Relaxed structures from a DFT study of an O vacancy near the interface of orthorhombic Hf0.5Zr0.5O2(100) on amorphous SiO2

They can include metastable forms and reference structures, such as a clean host or a free molecule. Learned potentials proposed many of the starting structures, and made any amorphous part.

A reaction's end (H2Hf25O174Si37Zr25), relaxed in r2SCAN:
263
Lattice="11.3069 0 0 0.0483 11.343 0 0 0 25.8547" pbc="T T T"
O 9.678 8.01 0.019
O 11.185 10.281 0.039
O 2.865 6.02 0.126
O 6.719 1.096 0.168
O 4.934 7.664 0.219
O 9.296 1.908 0.286
O 0.341 6.798 0.304
O 7.257 8.853 0.263
O 4.852 4.122 0.402
O 2.445 10.94 0.372
Zr 2.416 1.86 0.941
Zr 9.106 4.141 0.947
Hf 1.09 4.99 0.932
Hf 3.557 9.319 1.055
Zr 11.294 8.619 1.198
Zr 4.634 5.855 1.282
Zr 6.83 10.715 1.264
Hf 10.458 0.63 1.431
Hf 5.904 2.797 1.364
Hf 8.224 7.415 1.409
O 8.793 10.759 1.736
O 4.245 1.605 1.765
O 10.916 3.707 1.816
O 6.586 6.207 1.85
O 1.866 8.459 1.871
O 0.937 1.108 2.449
O 7.687 3.339 2.432
O 2.027 3.431 2.424
O 5.317 10.102 2.393
O 3.198 5.605 2.649
O 8.893 5.629 2.584
O 9.911 7.944 2.566
O 6.478 1.043 2.746
O 4.163 7.934 2.654
O 11.035 10.256 2.686
O 0.698 6.147 2.924
O 5.285 4.047 3.004
O 7.485 8.691 2.97
O 3.01 10.737 3.022
O 9.787 1.639 3.105
Zr 4.593 0.528 3.618
Zr 0.263 2.874 3.612
Zr 2.425 7.351 3.619
Zr 7.059 5.136 3.653
Zr 9.271 9.717 3.727
Hf 7.948 1.836 4.02
Hf 3.429 4.102 4.016
Hf 10.31 6.321 4.016
Hf 5.65 8.612 3.96
Hf 1.257 10.906 3.98
O 3.492 2.011 4.445
O 10.334 4.259 4.509
O 5.821 6.552 4.464
O 1.243 8.815 4.491
O 8.093 11.123 4.52
O 0.511 1.306 5.028
O 5.07 10.361 5.026
O 7.297 3.58 5.064
O 2.758 5.837 5.121
O 9.575 8.114 5.06
O 1.68 3.58 5.229
O 8.474 5.851 5.221
O 6.185 1.32 5.335
O 3.944 8.107 5.26
O 10.719 10.407 5.274
O 4.686 4.273 5.714
O 0.192 6.542 5.715
O 6.965 8.832 5.672
O 2.481 11.106 5.712
O 9.17 2.038 5.759
Zr 2.313 1.827 6.288
Zr 9.114 4.106 6.304
Zr 4.581 6.37 6.286
Zr 0.081 8.655 6.276
Zr 6.861 10.915 6.291
Hf 10.373 0.658 6.615
Hf 8.129 7.451 6.594
Hf 3.659 9.705 6.613
Hf 5.866 2.905 6.666
Hf 1.373 5.159 6.663
O 6.438 6.25 7.106
O 1.936 8.581 7.126
O 4.146 1.76 7.181
O 10.958 3.999 7.165
O 8.69 10.855 7.169
O 0.835 1.154 7.602
O 9.9 7.979 7.645
O 7.634 3.459 7.727
O 3.155 5.682 7.701
O 5.412 10.261 7.658
O 11.048 10.244 7.832
O 2.003 3.419 7.943
O 8.787 5.717 7.851
O 4.29 8.008 7.865
O 6.543 1.186 7.98
O 0.761 6.293 8.346
O 7.521 8.59 8.326
O 9.777 1.777 8.429
O 5.246 3.976 8.427
O 3.073 10.842 8.378
Zr 6.95 5.249 8.924
Zr 2.517 7.465 8.888
Zr 9.225 9.768 8.893
Zr 4.76 0.672 8.968
Zr 0.187 2.916 8.964
Hf 10.219 6.453 9.188
Hf 1.228 10.858 9.151
Hf 5.71 8.737 9.295
Hf 7.942 1.962 9.359
Hf 3.43 4.074 9.359
O 5.702 6.64 9.685
O 1.217 8.8 9.651
O 10.313 4.387 9.826
O 3.541 2 9.993
O 8.289 11.309 9.968
O 0.647 1.244 10.119
O 9.616 8.188 10.238
O 2.735 5.862 10.268
O 5.177 10.498 10.255
O 7.312 3.738 10.425
O 8.421 6.011 10.42
O 10.722 10.419 10.371
O 6.197 1.492 10.633
O 1.614 3.582 10.64
O 3.9 8.245 10.554
O 7.037 8.981 10.943
O 11.323 6.582 11.023
O 4.666 4.334 11.059
O 2.272 10.864 11.14
O 9.177 2.242 11.157
Zr 2.202 1.58 11.529
Zr 9.056 4.317 11.519
Zr 4.462 6.446 11.461
Zr 0.15 8.704 11.453
Hf 10.019 0.452 11.682
Zr 6.761 10.995 11.686
Hf 8.25 7.596 11.848
Hf 1.25 5.311 11.868
Hf 5.918 3.082 12.115
O 6.394 6.428 12.163
O 1.84 8.258 12.307
Hf 3.359 9.542 12.354
O 10.892 4.029 12.521
O 0.296 1.518 12.621
O 8.49 11.14 12.597
O 3.021 5.857 12.857
O 9.909 8.219 12.884
O 3.494 1.015 12.988
O 8.787 5.847 13.032
O 10.999 10.367 12.957
O 6.11 1.301 13.141
O 5.189 10.417 13.103
O 7.455 3.85 13.24
O 4.622 7.799 13.197
O 1.935 3.306 13.284
Si 0.319 2.913 13.416
O 7.303 8.338 13.537
O 4.567 3.462 13.596
Si 6.115 7.294 13.58
Si 4.825 0.534 13.796
O 0.811 5.885 13.795
Si 10.347 9.315 14.023
Si 7.801 5.191 14.17
O 2.702 9.896 14.217
Si 3.198 3.549 14.408
Si 2.286 6.164 14.35
O 6.479 6.073 14.624
O 0.302 8.747 14.841
O 11.107 2.73 14.879
O 9.19 9.617 15.109
O 2.915 4.928 15.194
O 2.531 7.481 15.233
Si 1.865 8.967 15.228
O 4.807 0.684 15.421
O 2.938 2.4 15.522
O 8.632 4.981 15.536
O 0.347 0.279 15.951
Si 11.09 1.77 16.177
Si 4.183 1.849 16.393
O 9.475 7.345 16.442
O 9.521 1.624 16.539
O 5.191 3.127 16.585
Si 9.167 8.938 16.593
Si 9.399 5.763 16.748
O 1.741 9.578 16.75
O 10.799 4.992 17.014
Si 0.472 10.509 17.158
O 0.551 2.618 17.33
O 7.719 9.124 17.347
O 10.388 9.674 17.384
O 7.616 3.106 17.505
Si 6.125 3.574 17.834
O 3.745 1.389 17.892
Si 8.966 2.332 17.902
Si 10.9 3.725 18.067
O 6.147 5.164 18.199
O 8.704 5.548 18.195
O 0.592 0.069 18.502
O 8.558 1.093 18.849
Si 7.06 8.917 18.841
O 5.612 2.735 19.118
Si 7.38 5.826 19.062
O 5.446 8.965 19.15
O 7.403 7.411 19.301
Si 4.309 1.813 19.372
O 0.308 4.217 19.426
O 1.12 6.774 19.64
O 7.707 10.067 19.757
O 0.805 9.353 19.867
Si 0.319 10.869 19.995
Si 8.551 0.034 20.051
O 4.758 0.488 20.154
O 3.327 2.604 20.403
Si 0.976 5.327 20.357
O 3.136 8.377 20.379
O 10.079 10.874 20.375
O 7.464 5.076 20.49
Si 1.552 8.098 20.479
Si 4.71 8.652 20.582
O 2.458 4.965 20.849
O 1.02 0.388 21.121
O 4.984 4.491 21.152
O 7.967 0.788 21.317
O 5.346 7.374 21.348
Si 3.517 3.899 21.391
Si 4.692 0.073 21.725
Si 6.496 4.591 21.699
O 0.082 5.492 21.71
O 4.957 9.828 21.67
H 10.123 3.864 21.891
O 9.979 2.921 22.032
O 0.966 7.935 21.989
O 7.003 3.163 22.208
O 3.273 0.396 22.374
Si 7.212 1.593 22.446
Si 1.705 0.619 22.55
H 10.777 2.65 22.502
O 5.768 0.876 22.612
Si 0.404 6.65 22.815
O 6.464 5.675 22.911
Si 5.5 6.982 22.915
O 3.35 3.682 22.999
O 1.387 2.115 23.118
O 4.075 6.719 23.62
O 10.37 6.816 23.689
O 1.225 10.913 23.675
O 8.073 1.415 23.804
O 1.6 6.272 23.814
O 6.212 8.182 23.764
Si 2.496 2.856 24.109
Si 2.817 6.976 24.643
O 3.295 1.741 24.941
O 2.654 8.501 25.152
Si 5.886 8.681 25.25
Si 7.915 1.933 25.291
Si 10.179 6.469 25.277
Si 1.135 11.109 25.262
O 1.851 3.6 25.452
O 10.678 4.819 25.51
O 5.211 10.112 25.613
O 7.423 3.435 25.651
O 0.584 1.239 25.77
O 8.633 5.921 25.82

A reaction's end (H2Hf25O174Si37Zr25), relaxed in r2SCAN:
263
Lattice="11.3069 0 0 0.0483 11.343 0 0 0 25.8547" pbc="T T T"
O 11.179 10.257 0.015
O 6.728 1.058 0.146
O 2.912 5.988 0.118
O 0.397 6.769 0.249
O 4.981 7.64 0.221
O 7.299 8.842 0.247
O 9.307 1.853 0.25
O 2.445 10.882 0.331
O 4.905 4.115 0.372
Zr 9.13 4.098 0.922
Zr 2.413 1.82 0.968
Hf 1.127 4.983 0.975
Hf 3.561 9.254 0.995
Zr 11.295 8.579 1.153
Hf 5.913 2.766 1.336
Zr 4.649 5.822 1.29
Hf 8.246 7.365 1.35
Zr 6.825 10.687 1.268
Hf 10.456 0.594 1.43
O 8.79 10.732 1.733
O 4.251 1.597 1.779
O 10.927 3.674 1.821
O 6.613 6.176 1.823
O 1.868 8.429 1.834
O 7.678 3.308 2.408
O 5.301 10.069 2.384
O 0.919 1.071 2.462
O 2.02 3.377 2.466
O 9.902 7.913 2.514
O 3.148 5.561 2.609
O 8.903 5.589 2.556
O 4.159 7.888 2.632
O 6.475 1.008 2.736
O 11.031 10.213 2.668
O 0.679 6.134 2.906
O 7.479 8.651 2.942
O 5.269 4.05 2.975
O 2.994 10.735 3.027
O 9.771 1.611 3.095
Zr 4.58 0.5 3.615
Zr 0.244 2.84 3.62
Zr 7.058 5.109 3.629
Zr 2.418 7.327 3.601
Zr 9.253 9.684 3.699
Hf 5.645 8.581 3.94
Hf 7.935 1.803 4.011
Hf 3.415 4.071 4.006
Hf 10.291 6.294 4
Hf 1.24 10.873 3.977
O 5.807 6.519 4.441
O 3.492 1.986 4.461
O 10.32 4.237 4.508
O 1.231 8.781 4.476
O 8.079 11.088 4.513
O 0.49 1.273 5.037
O 7.279 3.549 5.044
O 9.559 8.079 5.031
O 5.053 10.327 5.02
O 2.741 5.807 5.097
O 1.666 3.549 5.237
O 8.454 5.823 5.204
O 3.929 8.078 5.244
O 6.171 1.288 5.336
O 10.698 10.373 5.266
O 9.154 2.01 5.75
O 4.67 4.249 5.709
O 0.172 6.513 5.704
O 6.949 8.802 5.657
O 2.457 11.076 5.716
Zr 2.289 1.796 6.292
Zr 9.086 4.077 6.295
Zr 4.556 6.341 6.273
Zr 0.058 8.623 6.264
Zr 6.834 10.88 6.285
Hf 10.35 0.626 6.611
Hf 8.105 7.419 6.581
Hf 3.634 9.672 6.607
Hf 5.837 2.873 6.662
Hf 1.346 5.13 6.655
O 6.41 6.228 7.096
O 1.91 8.547 7.116
O 4.115 1.736 7.188
O 10.93 3.972 7.163
O 8.662 10.833 7.164
O 0.806 1.129 7.616
O 9.869 7.954 7.629
O 7.598 3.432 7.717
O 3.123 5.658 7.687
O 5.381 10.233 7.656
O 8.76 5.686 7.837
O 11.019 10.216 7.829
O 4.258 7.979 7.861
O 6.499 1.16 7.991
O 1.968 3.394 7.953
O 0.728 6.267 8.34
O 7.488 8.561 8.317
O 9.738 1.755 8.421
O 5.208 3.95 8.426
O 3.037 10.81 8.379
Zr 6.912 5.225 8.916
Zr 2.483 7.433 8.884
Zr 9.19 9.746 8.887
Zr 4.713 0.645 8.977
Zr 0.148 2.888 8.962
Hf 10.185 6.429 9.178
Hf 1.191 10.836 9.158
Hf 5.677 8.709 9.291
Hf 7.903 1.932 9.358
Hf 3.398 4.04 9.365
O 1.184 8.774 9.648
O 5.663 6.612 9.685
O 10.283 4.365 9.823
O 3.484 1.969 10.002
O 8.245 11.281 9.961
O 0.577 1.218 10.145
O 9.58 8.161 10.229
O 2.695 5.827 10.268
O 5.129 10.467 10.26
O 7.267 3.712 10.421
O 8.378 5.991 10.395
O 10.679 10.389 10.367
O 3.864 8.212 10.555
O 6.157 1.466 10.659
O 1.566 3.55 10.658
O 6.998 8.962 10.938
O 11.277 6.552 11.026
O 9.139 2.219 11.143
O 4.631 4.303 11.067
O 2.221 10.848 11.138
Zr 2.127 1.575 11.55
Zr 9.013 4.293 11.496
Zr 4.419 6.411 11.47
Zr 0.108 8.676 11.45
Hf 9.986 0.435 11.676
Zr 6.715 10.972 11.697
Hf 8.211 7.575 11.834
Hf 1.189 5.272 11.885
Hf 5.875 3.057 12.142
O 6.358 6.394 12.164
O 1.801 8.232 12.296
Hf 3.319 9.518 12.316
O 10.813 4.004 12.557
O 8.448 11.135 12.594
O 0.218 1.505 12.676
O 2.963 5.827 12.864
O 9.854 8.219 12.889
O 10.969 10.351 12.944
O 3.435 1.006 12.98
O 8.759 5.834 12.985
O 5.131 10.396 13.096
O 6.045 1.281 13.18
O 4.59 7.751 13.211
O 1.824 3.303 13.319
O 7.433 3.828 13.251
Si 0.207 2.892 13.491
O 7.265 8.318 13.527
O 4.483 3.447 13.589
Si 6.09 7.259 13.582
Si 4.748 0.503 13.804
O 0.751 5.884 13.8
Si 10.302 9.321 14.019
Si 7.816 5.177 14.154
O 2.658 9.883 14.176
Si 3.116 3.531 14.408
Si 2.228 6.153 14.357
O 6.497 6.049 14.633
O 0.255 8.748 14.84
O 10.917 2.726 14.946
O 9.173 9.681 15.121
O 2.841 4.907 15.208
O 2.478 7.477 15.23
Si 1.824 8.971 15.201
O 4.676 0.626 15.433
O 2.802 2.342 15.466
O 8.741 5.004 15.467
O 0.315 0.439 16.06
Si 4.017 1.797 16.376
Si 11.114 1.943 16.361
O 5.001 3.099 16.501
O 9.417 7.424 16.454
Si 9.167 9.025 16.62
Si 9.472 5.827 16.671
O 1.729 9.643 16.697
O 10.987 5.292 16.897
O 9.706 1.821 17.109
Si 0.498 10.586 17.174
O 0.76 2.885 17.265
O 7.428 2.859 17.314
O 7.744 9.23 17.408
O 10.41 9.752 17.395
Si 6.001 3.483 17.704
O 3.571 1.412 17.896
Si 0.231 4.226 18.014
O 6.14 5.064 18.033
Si 8.498 1.997 18.147
O 8.719 5.46 18.057
O 0.753 0.065 18.54
O 7.97 0.532 18.605
H 10.477 3.905 18.934
O 1.419 4.793 18.939
Si 7.363 5.743 18.87
Si 7.101 8.889 18.88
O 5.487 2.728 19.032
O 7.211 7.305 19.073
O 5.535 9.189 19.265
Si 4.158 1.871 19.363
O 8.854 2.643 19.582
O 1.71 7.204 19.735
H 8.807 3.582 19.776
O 7.987 9.676 19.985
Si 0.302 11.063 20.039
Si 8.466 11.22 20.027
O 4.594 0.561 20.175
O 0.622 9.508 20.209
O 10.048 11.304 20.208
O 7.531 5.051 20.324
Si 1.575 5.688 20.259
O 3.254 2.74 20.422
Si 1.716 8.476 20.726
Si 4.825 8.985 20.731
O 3.207 9.1 20.678
O 2.924 5.267 21.015
O 1.008 0.608 21.141
O 7.772 0.651 21.272
O 5.225 4.202 21.252
O 0.408 5.649 21.417
O 5.261 7.562 21.376
Si 3.672 3.93 21.483
Si 6.718 4.582 21.65
Si 4.705 0.28 21.774
O 5.314 10.111 21.802
O 7.471 3.255 22.171
O 1.162 8.025 22.185
O 3.266 0.404 22.442
Si 7.255 1.667 22.385
O 5.674 1.335 22.534
Si 1.7 0.717 22.583
O 6.61 5.78 22.738
Si 0.559 6.61 22.743
Si 5.556 7.012 22.874
O 3.436 3.691 23.072
O 1.432 2.188 23.199
O 4.194 6.622 23.638
O 10.489 6.652 23.596
O 1.182 10.962 23.648
O 8.073 1.358 23.756
O 1.706 6.14 23.771
O 6.264 8.18 23.761
Si 2.565 2.872 24.173
Si 2.891 6.893 24.605
O 3.344 1.732 24.994
O 2.722 8.431 25.087
Si 10.246 6.4 25.21
Si 5.923 8.662 25.245
Si 1.125 11.097 25.244
Si 7.926 1.882 25.255
O 1.914 3.58 25.535
O 10.727 4.769 25.524
O 7.45 3.39 25.608
O 5.235 10.086 25.602
O 0.595 1.218 25.791
O 8.677 5.867 25.768
O 9.719 7.944 25.786

A reaction's end (H2Hf25O174Si37Zr25), relaxed in HSE06:
263
Lattice="11.3069 0 0 0.0483 11.343 0 0 0 25.8547" pbc="T T T"
O 9.693 8.002 0.04
O 2.884 6.011 0.126
O 11.213 10.26 0.061
O 6.737 1.094 0.202
O 4.956 7.657 0.229
O 9.309 1.9 0.268
O 0.364 6.81 0.309
O 7.273 8.857 0.266
O 4.892 4.145 0.407
O 2.464 10.943 0.377
Zr 2.414 1.849 0.946
Zr 9.119 4.136 0.941
Hf 1.105 4.996 0.953
Hf 3.571 9.313 1.059
Zr 11.302 8.604 1.22
Zr 4.646 5.854 1.29
Zr 6.837 10.707 1.275
Hf 10.458 0.62 1.43
Hf 5.916 2.8 1.368
Hf 8.229 7.41 1.415
O 8.791 10.766 1.75
O 4.239 1.632 1.778
O 10.915 3.723 1.834
O 6.587 6.22 1.872
O 1.873 8.478 1.886
O 0.933 1.108 2.446
O 7.692 3.345 2.431
O 2.02 3.422 2.431
O 5.322 10.107 2.396
O 3.192 5.604 2.637
O 8.889 5.628 2.589
O 9.908 7.947 2.575
O 4.162 7.934 2.66
O 11.028 10.252 2.693
O 6.471 1.043 2.755
O 0.705 6.175 2.924
O 5.293 4.072 3
O 7.492 8.712 2.964
O 3.019 10.763 3.025
O 9.796 1.649 3.097
Zr 4.592 0.529 3.612
Zr 0.258 2.867 3.608
Zr 2.428 7.349 3.615
Zr 7.062 5.137 3.651
Zr 9.271 9.715 3.728
Hf 7.953 1.835 4.02
Hf 3.433 4.102 4.01
Hf 10.31 6.32 4.019
Hf 5.657 8.613 3.962
Hf 1.261 10.903 3.979
O 3.52 2.018 4.458
O 10.357 4.266 4.518
O 5.845 6.56 4.474
O 1.266 8.819 4.499
O 8.118 11.13 4.529
O 0.522 1.305 5.017
O 5.08 10.368 5.019
O 7.309 3.584 5.056
O 2.769 5.839 5.108
O 9.583 8.117 5.059
O 1.692 3.574 5.224
O 8.487 5.847 5.221
O 6.211 1.318 5.343
O 3.962 8.103 5.262
O 10.731 10.399 5.272
O 9.189 2.055 5.747
O 4.699 4.29 5.703
O 0.205 6.56 5.706
O 6.982 8.85 5.661
O 2.494 11.12 5.703
Zr 2.319 1.825 6.277
Zr 9.119 4.105 6.296
Zr 4.587 6.367 6.278
Zr 0.087 8.654 6.269
Zr 6.868 10.913 6.284
Hf 10.376 0.659 6.606
Hf 8.132 7.454 6.589
Hf 3.661 9.707 6.606
Hf 5.868 2.907 6.658
Hf 1.375 5.161 6.651
O 6.435 6.272 7.108
O 1.933 8.602 7.129
O 4.143 1.783 7.183
O 10.955 4.021 7.168
O 8.689 10.874 7.176
O 0.836 1.165 7.582
O 9.905 7.986 7.636
O 5.415 10.27 7.64
O 7.637 3.468 7.713
O 3.155 5.695 7.681
O 8.781 5.723 7.842
O 11.045 10.249 7.824
O 1.997 3.428 7.93
O 4.281 8.016 7.863
O 6.534 1.195 7.977
O 0.77 6.309 8.329
O 7.533 8.611 8.312
O 9.788 1.796 8.414
O 5.257 4 8.41
O 3.082 10.86 8.361
Zr 0.191 2.917 8.945
Zr 6.952 5.252 8.909
Zr 2.513 7.468 8.873
Zr 9.236 9.77 8.88
Zr 4.758 0.674 8.951
Hf 1.236 10.854 9.14
Hf 10.224 6.449 9.176
Hf 7.947 1.962 9.345
Hf 3.436 4.073 9.342
Hf 5.717 8.741 9.28
O 1.23 8.805 9.65
O 5.722 6.65 9.677
O 10.331 4.389 9.824
O 3.559 2.006 9.989
O 8.323 11.317 9.968
O 0.666 1.251 10.089
O 2.748 5.866 10.244
O 9.617 8.191 10.222
O 5.196 10.507 10.225
O 7.323 3.744 10.404
O 8.434 6.005 10.405
O 10.733 10.416 10.359
O 3.907 8.242 10.542
O 6.214 1.492 10.617
O 1.626 3.581 10.618
O 7.043 8.996 10.929
O 4.678 4.35 11.034
O 0.028 6.593 11.001
O 9.178 2.252 11.139
O 2.289 10.88 11.118
Zr 4.469 6.449 11.434
Zr 0.138 8.703 11.436
Zr 2.2 1.582 11.503
Zr 9.06 4.315 11.499
Hf 9.995 0.448 11.662
Zr 6.754 11.002 11.668
Hf 1.25 5.307 11.843
Hf 8.244 7.595 11.829
Hf 5.921 3.087 12.09
O 6.393 6.43 12.144
O 1.821 8.281 12.29
Hf 3.351 9.537 12.335
O 10.889 4.028 12.508
O 0.294 1.522 12.585
O 8.466 11.163 12.585
O 3.018 5.871 12.821
O 9.906 8.215 12.867
O 10.967 10.365 12.94
O 3.478 1.031 12.969
O 8.785 5.842 13.006
O 6.094 1.308 13.113
O 5.176 10.435 13.068
O 7.457 3.855 13.215
O 4.625 7.795 13.169
O 1.93 3.312 13.258
Si 0.319 2.908 13.393
O 7.299 8.334 13.516
O 4.561 3.467 13.561
Si 6.113 7.292 13.557
Si 4.808 0.547 13.768
O 0.818 5.884 13.764
Si 10.337 9.308 14.01
Si 7.799 5.194 14.146
O 2.707 9.895 14.201
Si 2.288 6.171 14.316
Si 3.198 3.558 14.374
O 6.477 6.073 14.599
O 0.301 8.759 14.822
O 11.118 2.71 14.858
O 9.187 9.592 15.108
O 2.924 4.939 15.156
O 2.524 7.483 15.205
Si 1.864 8.97 15.206
O 4.795 0.696 15.392
O 2.936 2.418 15.493
O 8.623 4.995 15.518
O 0.339 0.283 15.963
Si 11.076 1.772 16.166
Si 4.172 1.858 16.364
O 9.504 1.632 16.51
O 9.471 7.337 16.462
O 5.183 3.127 16.57
Si 9.174 8.93 16.599
Si 9.379 5.756 16.747
O 1.745 9.579 16.727
O 10.773 4.981 17.023
Si 0.481 10.504 17.153
O 0.519 2.616 17.331
O 7.739 9.127 17.372
O 10.402 9.664 17.374
O 7.59 3.081 17.509
Si 6.104 3.564 17.827
O 3.718 1.399 17.856
Si 8.945 2.311 17.883
Si 10.86 3.713 18.07
O 6.13 5.151 18.198
O 8.675 5.526 18.185
O 0.606 0.046 18.508
O 8.57 1.061 18.827
Si 7.058 8.907 18.853
O 5.579 2.722 19.102
Si 7.362 5.813 19.062
O 5.442 8.932 19.143
Si 4.273 1.805 19.339
O 7.406 7.398 19.302
O 0.231 4.186 19.455
O 1.056 6.737 19.637
O 7.664 10.076 19.782
O 0.846 9.337 19.865
Si 8.555 0.018 20.042
Si 0.32 10.836 19.993
O 4.695 0.463 20.102
O 3.133 8.256 20.33
O 10.071 10.806 20.331
O 3.307 2.594 20.383
Si 0.931 5.295 20.365
O 7.432 5.059 20.487
Si 1.543 8.049 20.46
Si 4.686 8.604 20.559
O 2.423 4.934 20.821
O 0.971 0.365 21.144
O 4.955 4.477 21.167
O 8.06 0.836 21.311
Si 3.487 3.881 21.38
O 5.359 7.369 21.358
O 4.852 9.803 21.631
Si 4.645 0.051 21.67
Si 6.473 4.571 21.701
O 0.08 5.471 21.741
O 0.962 7.914 21.973
O 6.968 3.133 22.197
O 3.254 0.426 22.35
Si 7.204 1.567 22.427
H 10.183 4.013 22.385
O 5.78 0.809 22.514
Si 1.683 0.607 22.558
O 9.902 3.18 22.775
Si 0.413 6.646 22.826
O 6.458 5.658 22.908
Si 5.51 6.975 22.921
H 10.731 2.761 23.023
O 3.302 3.661 22.983
O 1.359 2.091 23.148
O 4.09 6.72 23.63
O 10.387 6.814 23.708
O 1.243 10.891 23.69
O 8 1.359 23.815
O 1.618 6.29 23.816
O 6.223 8.174 23.771
Si 2.478 2.841 24.118
Si 2.837 6.975 24.653
O 3.292 1.743 24.952
O 2.685 8.496 25.167
Si 7.919 1.924 25.288
Si 10.198 6.471 25.296
Si 5.902 8.675 25.257
Si 1.152 11.093 25.275
O 1.849 3.586 25.47
O 10.696 4.834 25.548
O 5.231 10.102 25.626
O 7.44 3.424 25.658
O 0.593 1.219 25.776
O 8.651 5.916 25.835
